Relaxed surfaces of GeV2Ru (F-43m)

Miller indices refer to the conventional cell with roughly a = 6.0 Å. A slab's termination, or an adsorbate's site, needn't be the most stable one. Unless it was free, the lattice is the bulk crystal's, which may come from another functional.

A (110) slab (5 Ge, 5 Ru and 10 V atoms, net moment 10.4 μB), relaxed in r2SCAN:
20
Lattice="4.2509 0 0 0 6.0117 0 0 0 23.0618" pbc="T T F"
Ge 0 5.957 7.119
V 2.125 1.468 7.222
V 0 3.131 7.392
Ru 2.125 4.533 7.469
V 2.125 0.038 9.381
Ru 0 1.494 9.403
Ge 2.125 2.959 9.41
V 0 4.503 9.405
V 2.125 1.48 11.531
V 0 3.003 11.531
Ru 2.125 4.482 11.531
Ge 0 5.99 11.531
V 2.125 0.038 13.681
Ru 0 1.494 13.659
Ge 2.125 2.959 13.651
V 0 4.503 13.657
Ru 2.125 4.533 15.593
V 0 3.131 15.67
V 2.125 1.468 15.84
Ge 0 5.957 15.943

A (331) slab (8 Ge, 8 Ru and 16 V atoms, net moment 15.9 μB), relaxed in r2SCAN with the first 12 atoms held:
32
Lattice="4.2509 0 0 2.1254 9.2646 0 0 0 25.2486" pbc="T T F"
Ru 2.125 5.364 10.728
V 4.251 3.901 11.073
V 2.125 2.438 11.418
Ge 4.251 0.975 11.762
Ru 4.251 8.777 12.107
V 2.125 7.314 12.452
V 4.251 5.851 12.797
Ge 2.125 4.388 13.141
Ru 4.251 2.926 13.486
V 2.125 1.463 13.831
V 0 0 14.176
Ge 4.251 7.802 14.521
V 2.125 1.398 7.324
Ge 2.125 9.199 7.541
Ru 4.251 7.864 8.146
V 2.125 6.53 8.391
V 4.251 4.834 8.583
Ge 2.125 3.392 8.977
Ru 4.251 1.938 9.428
V 2.125 0.536 9.676
V 2.125 8.278 10.054
Ge 4.251 6.781 10.391
Ru 2.125 6.361 14.845
V 4.251 4.939 15.215
V 2.125 3.423 15.541
Ge 4.251 1.874 16.044
Ru 2.125 0.495 16.164
V 2.125 8.387 16.494
V 4.251 6.876 17.004
Ru 4.251 3.998 17.34
Ge 2.125 5.449 17.435
V 2.125 2.583 17.709

A (111) slab (3 Ge, 3 Ru and 6 V atoms, net moment 6.2 μB), relaxed in r2SCAN with the first 4 atoms held:
12
Lattice="4.2509 0 0 -2.1254 3.6814 0 0 0 24.1048" pbc="T T F"
V 0 0 10.751
Ge 0 2.454 11.619
Ru 2.125 1.227 12.486
V 0 0 13.354
V 2.125 1.227 7.295
Ge 0 0 8.132
Ru 0 2.454 9.091
V 2.125 1.227 9.834
V 0 2.454 14.232
Ge 2.125 1.227 15.265
Ru 0 0 15.784
V 0 2.454 16.59

A (210) slab (16 Ge, 16 Ru and 32 V atoms, net moment 30.3 μB), relaxed in r2SCAN:
64
Lattice="6.0117 0 0 0 13.4425 0 0 0 25.314" pbc="T T F"
V 4.524 2.126 7.31
Ru 1.437 1.958 7.572
Ge 5.961 13.402 7.803
Ge 3.047 6.712 8.034
V 2.863 0.104 8.055
V 5.979 6.716 8.118
V 1.564 4.674 8.488
V 4.501 11.452 8.574
Ru 4.582 4.697 8.753
Ru 1.445 11.509 8.797
Ge 0.009 9.405 9.159
Ge 3.037 2.71 9.337
V 5.987 2.691 9.318
V 2.905 9.434 9.286
V 1.491 0.667 9.995
Ru 4.495 0.677 10.001
Ru 1.497 7.401 10.031
V 4.538 7.434 9.954
Ge 0.059 5.362 10.622
V 2.993 5.379 10.583
Ge 3.033 12.086 10.65
V 5.977 12.096 10.61
Ru 1.525 3.365 11.332
V 4.539 3.361 11.34
V 1.527 10.044 11.27
Ru 4.526 10.085 11.295
Ge 0.021 1.33 11.994
V 3.009 1.335 11.971
V 0.007 8.08 11.985
Ge 3.056 8.071 12.015
V 1.521 6.057 12.643
Ru 4.538 6.056 12.628
Ru 1.532 12.764 12.686
V 4.527 12.763 12.671
V 0.003 4.042 13.343
Ge 3.027 4.047 13.32
Ge 0.05 10.749 13.299
V 3.012 10.74 13.329
V 1.533 2.016 13.974
Ru 4.531 2.012 13.982
Ru 1.521 8.735 14.019
V 4.532 8.775 14.044
Ge 3.065 0.015 14.692
Ge 0.027 6.734 14.664
V 2.971 6.723 14.704
V 5.999 13.44 14.731
Ru 1.49 4.7 15.313
V 4.497 4.71 15.319
Ru 4.503 11.419 15.283
V 1.532 11.385 15.36
Ge 0.032 2.667 15.977
V 2.981 2.686 15.996
V 5.911 9.386 16.028
Ge 3.014 9.415 16.155
Ru 4.451 7.311 16.517
Ru 1.576 0.68 16.561
V 1.495 7.367 16.74
V 4.569 0.703 16.826
V 2.973 12.104 17.196
V 5.868 5.273 17.259
Ge 0.042 12.108 17.28
Ge 2.955 5.418 17.511
Ru 4.443 3.419 17.742
V 1.518 3.251 18.004
